Relaxed structures: Fd-3m La2Hf2O7(110) on P-4m2 InGaSb2(100) [zincblende (110)]

1 cell of La2Hf2O7(110) on 3 of InGaSb2(100), with [1-10] along [011]; the film is strained by +3.1% and +1.4% in the plane and −1.4% along its normal. The learned potential PET-MAD placed the film on the substrate, for up to three pairs of terminations. DFT then relaxed up to 6 Å on each side of the interface, with the rest of the substrate held and the rest of the film rigid, and the same atoms of each slab alone.

The interface (15 Ga, 20 Hf, 15 In, 20 La, 70 O and 30 Sb atoms), relaxed in r2SCAN+rVV10:
170
Lattice="4.4447 6.3882 0 -8.8893 6.3882 0 0 0 56" pbc="T T F"
Sb -2.229 4.46 7.514
Sb 2.215 4.46 7.514
Sb -2.229 10.848 7.514
In -4.452 5.939 8.265
In -0.007 5.939 8.265
In -4.452 12.327 8.265
Ga -2.217 3.246 9.897
Ga 2.228 3.246 9.897
Ga -2.217 9.634 9.897
Sb 0.003 1.752 9.956
Sb -4.441 8.14 9.956
Sb 0.003 8.14 9.956
In 0 0 12.174
Sb -2.222 4.681 12.174
Sb 2.222 4.681 12.174
In -4.445 6.388 12.174
In 0 6.388 12.174
Sb -2.222 11.069 12.174
Sb 0 1.708 14.396
Ga -2.222 3.194 14.396
Ga 2.222 3.194 14.396
Sb -4.445 8.096 14.396
Sb 0 8.096 14.396
Ga -2.222 9.582 14.396
In 0 0 16.619
Sb -2.222 4.681 16.619
Sb 2.222 4.681 16.619
In -4.445 6.388 16.619
In 0 6.388 16.619
Sb -2.222 11.069 16.619
Sb 0 1.708 18.841
Ga -2.222 3.194 18.841
Ga 2.222 3.194 18.841
Sb -4.445 8.096 18.841
Sb 0 8.096 18.841
Ga -2.222 9.582 18.841
In 0 0 21.063
Sb -2.222 4.681 21.063
Sb 2.222 4.681 21.063
In -4.445 6.388 21.063
In 0 6.388 21.063
Sb -2.222 11.069 21.063
Ga -2.186 3.128 23.227
Sb -4.483 8.178 23.17
Sb 0.022 1.631 23.346
Ga 2.161 3.223 23.271
Ga -2.23 9.615 23.347
Sb -0.016 8.087 23.352
In -4.533 6.308 25.189
Sb -2.212 4.774 25.326
Sb 2.213 4.724 25.461
In -8.88 6.384 25.668
In 0.036 6.476 25.686
Sb -2.244 10.972 25.7
Ga -2.373 2.905 27.133
Ga -6.756 9.361 27.431
Sb -4.46 7.807 27.48
Sb -0.172 1.724 27.892
Ga -2.141 9.19 27.85
Sb 0.137 7.866 28.193
O 2.318 3.541 29.226
La -6.595 6.285 29.648
O -2.4 9.975 29.653
O -4.305 11.861 29.684
Hf -4.663 9.895 29.827
O -4.644 7.925 30.509
O -5.062 5.247 31.211
La 3.257 6.643 31.337
La 0.975 3.416 31.423
O -7.67 7.36 31.445
O -1.356 2.695 31.489
O -1.829 7.682 31.537
Hf -1.34 9.663 31.517
O 1.156 5.701 31.57
O -5.359 10.324 31.601
Hf -3.616 6.707 31.701
O 0.131 9.197 32.794
O -2.605 10.238 32.874
O -2.569 5.407 32.956
La -0.14 6.572 33.148
Hf -2.26 3.302 33.2
O -4.436 7.566 33.259
Hf -4.632 9.819 33.448
La -6.923 6.72 33.486
O -0.332 3.909 33.705
O 2.286 7.672 33.725
O -6.587 9.245 33.739
O -4.728 11.849 33.752
O 0.556 1.293 35.239
Hf 0.957 3.416 35.242
O -3.063 3.834 35.192
O -5.689 5.676 35.24
La -3.41 6.376 35.249
Hf 3.161 6.573 35.237
O -1.243 7.349 35.2
O -3.797 9.336 35.235
O 1.421 5.442 35.283
La -1.24 9.709 35.283
O -0.339 3.87 36.769
O 2.291 7.659 36.765
O -6.589 9.241 36.767
O -4.777 11.843 36.766
Hf -2.351 3.361 37.105
La -6.8 6.556 37.102
La -0.133 6.555 37.104
Hf -4.577 9.751 37.103
O -2.554 5.455 37.444
O -4.375 7.657 37.441
O 0.08 9.246 37.443
O -2.562 10.257 37.441
O -1.634 2.844 38.975
La 0.981 3.361 38.975
O -5.279 5.46 38.979
O 0.994 5.736 38.976
Hf -3.466 6.558 38.974
La 3.202 6.554 38.975
O -7.923 7.377 38.975
O -1.652 7.655 38.973
Hf -1.242 9.751 38.975
O -5.292 10.266 38.975
O -2.554 5.455 40.508
O -4.376 7.659 40.507
O 0.078 9.241 40.509
O -2.562 10.258 40.511
Hf -2.354 3.363 40.845
La -6.799 6.555 40.846
La -0.133 6.556 40.845
Hf -4.573 9.749 40.847
O -0.34 3.869 41.183
O 2.292 7.657 41.183
O -6.587 9.246 41.185
O -4.776 11.843 41.186
O 0.57 1.267 42.715
Hf 0.98 3.362 42.717
O -3.07 3.878 42.718
O 1.388 5.46 42.721
O -5.673 5.736 42.718
La -3.465 6.554 42.717
Hf 3.201 6.558 42.716
O -1.256 7.377 42.717
O -3.857 9.232 42.717
La -1.241 9.749 42.717
O -0.333 3.856 44.235
O 2.275 7.667 44.207
O -6.59 9.217 44.229
O -4.755 11.852 44.227
La -6.912 6.626 44.495
Hf -4.65 9.812 44.489
Hf -2.287 3.301 44.727
La -0.124 6.599 44.779
O -4.433 7.659 44.842
O -2.585 10.332 44.859
O -2.538 5.41 45.1
O 0.122 9.27 45.101
Hf -3.547 6.74 46.325
O -1.797 7.784 46.323
O 1.122 5.646 46.393
Hf -1.449 9.816 46.364
O -5.271 10.24 46.371
O -1.363 2.642 46.462
La 0.932 3.352 46.483
O -7.732 7.266 46.499
O -5.194 5.419 46.599
La 3.223 6.558 46.579
O -4.346 7.684 47.937
O -2.629 10.12 47.956
Hf -4.688 9.878 48.173
La -6.53 6.673 48.285
O -6.577 9.031 48.502
O -4.751 11.864 48.5

The strained slab of Fd-3m La2Hf2O7(110) alone (20 Hf, 20 La and 70 O atoms), relaxed in r2SCAN+rVV10:
110
Lattice="4.4447 6.3882 0 -8.8893 6.3882 0 0 0 33.6" pbc="T T F"
O -6.569 9.031 7.284
O -4.704 11.847 7.285
La -6.561 6.618 7.492
Hf -4.678 9.855 7.606
O -4.338 7.671 7.822
O -2.608 10.129 7.801
O -5.231 5.434 9.187
La 3.246 6.518 9.219
O -1.34 2.611 9.289
La 0.985 3.327 9.288
O 1.119 5.634 9.335
O -7.741 7.254 9.284
Hf -1.462 9.823 9.417
O -5.246 10.215 9.408
Hf -3.577 6.744 9.455
O -1.829 7.792 9.454
O -2.551 5.391 10.626
O 0.136 9.266 10.603
La -0.159 6.614 10.911
O -4.455 7.644 10.946
O -2.587 10.339 10.923
Hf -2.275 3.287 10.979
La -6.897 6.613 11.297
Hf -4.649 9.806 11.322
O -0.353 3.887 11.526
O 2.232 7.655 11.544
O -6.605 9.246 11.543
O -4.794 11.847 11.543
O 0.557 1.262 13.048
O -3.058 3.86 12.994
O -1.233 7.344 12.994
Hf 0.936 3.4 13.056
O 1.426 5.417 13.118
O -5.647 5.696 13.075
La -3.408 6.431 13.076
Hf 3.14 6.573 13.053
O -3.823 9.23 13.071
La -1.187 9.714 13.09
O -0.349 3.864 14.584
O 2.281 7.653 14.58
O -6.599 9.235 14.582
O -4.786 11.838 14.581
Hf -2.361 3.355 14.92
La -6.809 6.55 14.918
La -0.142 6.55 14.919
Hf -4.586 9.745 14.918
O -2.563 5.449 15.259
O -4.385 7.651 15.256
O 0.07 9.24 15.258
O -2.572 10.251 15.256
O -1.644 2.838 16.79
La 0.971 3.355 16.79
O -5.288 5.454 16.794
O 0.984 5.73 16.791
La 3.192 6.548 16.79
Hf -3.476 6.552 16.789
O -7.933 7.371 16.79
O -1.662 7.649 16.788
Hf -1.252 9.745 16.79
O -5.302 10.26 16.791
O -2.564 5.449 18.323
O -4.385 7.653 18.322
O 0.068 9.235 18.324
O -2.572 10.252 18.326
Hf -2.364 3.357 18.66
La -6.809 6.55 18.661
La -0.142 6.55 18.66
Hf -4.583 9.743 18.662
O -0.349 3.863 18.998
O 2.282 7.651 18.998
O -6.597 9.24 19.001
O -4.786 11.837 19.001
O 0.56 1.261 20.53
Hf 0.97 3.357 20.532
O -3.079 3.872 20.533
O 1.379 5.454 20.536
O -5.683 5.73 20.533
La -3.475 6.548 20.532
Hf 3.191 6.552 20.531
O -1.266 7.371 20.532
O -3.867 9.226 20.532
La -1.251 9.744 20.532
O -0.343 3.85 22.05
O 2.265 7.661 22.022
O -6.6 9.211 22.044
O -4.765 11.846 22.042
La -6.922 6.62 22.31
Hf -4.66 9.806 22.305
Hf -2.297 3.295 22.542
La -0.133 6.593 22.595
O -4.442 7.653 22.658
O -2.595 10.326 22.674
O -2.548 5.404 22.915
O 0.113 9.264 22.916
Hf -3.557 6.734 24.14
O -1.806 7.778 24.138
O 1.112 5.641 24.208
Hf -1.459 9.81 24.18
O -5.281 10.234 24.186
O -1.373 2.636 24.277
La 0.922 3.346 24.298
O -7.741 7.261 24.314
O -5.204 5.413 24.414
La 3.213 6.552 24.394
O -4.356 7.678 25.752
O -2.639 10.115 25.771
Hf -4.698 9.873 25.988
La -6.54 6.667 26.1
O -6.587 9.025 26.317
O -4.761 11.858 26.315

The interface (15 Ga, 20 Hf, 15 In, 20 La, 70 O and 30 Sb atoms), relaxed in r2SCAN+rVV10:
170
Lattice="4.4447 6.3882 0 -8.8893 6.3882 0 0 0 56" pbc="T T F"
Sb -0.003 1.559 7.378
Sb -4.447 7.947 7.378
Sb -0.003 7.947 7.378
Ga -2.225 2.757 8.239
Ga -6.67 9.146 8.239
Ga -2.225 9.146 8.239
In 0.003 0.08 9.811
In -4.442 6.468 9.811
In 0.003 6.468 9.811
Sb -2.223 4.736 9.972
Sb 2.222 4.736 9.972
Sb -2.223 11.124 9.972
Sb 0 1.708 12.139
Ga -2.222 3.194 12.139
Ga 2.222 3.194 12.139
Sb -4.445 8.096 12.139
Sb 0 8.096 12.139
Ga -2.222 9.582 12.139
In 0 0 14.361
Sb -2.222 4.681 14.361
Sb 2.222 4.681 14.361
In -4.445 6.388 14.361
In 0 6.388 14.361
Sb -2.222 11.069 14.361
Sb 0 1.708 16.584
Ga -2.222 3.194 16.584
Ga 2.222 3.194 16.584
Sb -4.445 8.096 16.584
Sb 0 8.096 16.584
Ga -2.222 9.582 16.584
In 0 0 18.806
Sb -2.222 4.681 18.806
Sb 2.222 4.681 18.806
In -4.445 6.388 18.806
In 0 6.388 18.806
Sb -2.222 11.069 18.806
Sb 0 1.708 21.028
Ga -2.222 3.194 21.028
Ga 2.222 3.194 21.028
Sb -4.445 8.096 21.028
Sb 0 8.096 21.028
Ga -2.222 9.582 21.028
Sb -2.242 11.14 23.126
In 0.039 6.365 23.243
In -0.042 0.035 23.26
Sb 2.249 4.635 23.264
Sb -2.236 4.707 23.264
In -4.447 6.448 23.331
Ga -2.28 9.6 25.222
Sb 0.005 1.784 25.447
Sb -0.008 8.219 25.384
Ga -2.188 3.301 25.542
Ga -6.647 9.607 25.535
Sb -4.439 8.05 25.673
In -0.154 6.116 27.151
In -4.535 12.562 27.35
Sb -2.259 10.84 27.48
Sb 2.099 4.646 27.746
In -4.333 5.988 27.744
Sb -2.11 4.356 28.019
O 0.102 0.192 29.445
O -6.546 8.615 29.808
La -4.363 9.407 29.77
O -4.593 6.782 29.854
Hf -6.861 6.633 29.959
O -2.31 11.017 30.508
O -2.818 8.412 31.378
La 1.079 3.386 31.499
O 0.915 5.825 31.607
La 3.26 6.55 31.568
O -5.404 10.489 31.566
O -1.017 2.456 31.699
O -4.003 4.455 31.681
Hf -3.545 6.448 31.674
O -7.496 7.022 31.749
Hf -1.345 9.857 31.812
O -2.04 5.958 32.919
O -4.769 7.012 33.073
O -0.298 8.552 33.064
La -2.325 3.339 33.267
Hf 0.008 6.446 33.322
O -2.177 10.731 33.35
Hf -6.809 6.573 33.61
La -4.651 9.848 33.612
O 1.931 7.05 33.839
O 0.109 4.429 33.855
O -6.917 8.608 33.878
O -4.319 12.39 33.88
O -3.419 4.105 35.328
O -0.792 6.983 35.32
O -0.754 2.195 35.419
Hf 0.98 3.332 35.371
O 2.824 4.431 35.372
O -5.97 6.056 35.38
La -3.411 6.467 35.415
Hf 3.219 6.559 35.376
O -3.415 8.828 35.372
La -1.141 9.529 35.378
O 0.112 4.414 36.898
O 1.925 7.013 36.902
O -6.956 8.598 36.899
O -4.324 12.384 36.9
La -2.312 3.311 37.237
Hf -6.756 6.506 37.236
Hf -0.086 6.504 37.238
La -4.535 9.699 37.236
O -2.1 6.001 37.577
O -4.742 7.012 37.575
O -0.288 8.598 37.577
O -2.11 10.8 37.574
O -1.186 2.491 39.109
La 1.022 3.309 39.108
O -3.832 4.41 39.106
O 0.631 5.987 39.108
Hf -3.422 6.506 39.108
La 3.246 6.505 39.108
O -7.472 7.021 39.109
O -3.013 8.603 39.112
Hf -1.201 9.701 39.107
O -5.658 10.52 39.108
O -2.102 5.996 40.642
O -4.742 7.013 40.644
O -0.289 8.598 40.642
O -2.111 10.802 40.64
La -2.312 3.311 40.978
Hf -6.753 6.504 40.98
Hf -0.089 6.506 40.979
La -4.535 9.699 40.98
O 0.112 4.412 41.316
O 1.925 7.012 41.317
O -6.955 8.598 41.319
O -4.323 12.389 41.319
Hf 1.021 3.313 42.85
O 2.835 4.41 42.849
O -0.791 2.215 42.855
O -3.436 4.132 42.85
O -6.036 5.987 42.85
La -3.421 6.505 42.85
Hf 3.245 6.506 42.851
O -0.805 7.021 42.851
O -3.408 8.879 42.851
La -1.2 9.697 42.851
O 0.096 4.422 44.34
O 1.932 7 44.368
O -6.935 8.607 44.36
O -4.325 12.361 44.362
Hf -6.83 6.567 44.623
La -4.648 9.77 44.628
La -2.303 3.354 44.913
Hf -0.022 6.444 44.86
O -4.765 7.087 44.992
O -2.167 10.802 44.976
O -2.057 6.026 45.234
O -0.273 8.553 45.233
O -1.058 2.401 46.526
O -3.976 4.539 46.456
Hf -3.629 6.571 46.498
O -7.451 6.995 46.504
Hf -1.283 9.883 46.459
O 0.902 5.785 46.595
La 3.197 6.495 46.617
O -5.467 10.41 46.632
La 1.043 3.313 46.712
O -2.929 8.562 46.732
O -4.809 6.876 48.089
O -2.081 10.827 48.07
Hf -6.868 6.633 48.306
La -4.266 9.816 48.419
O -6.931 8.619 48.633
O -4.312 12.174 48.635
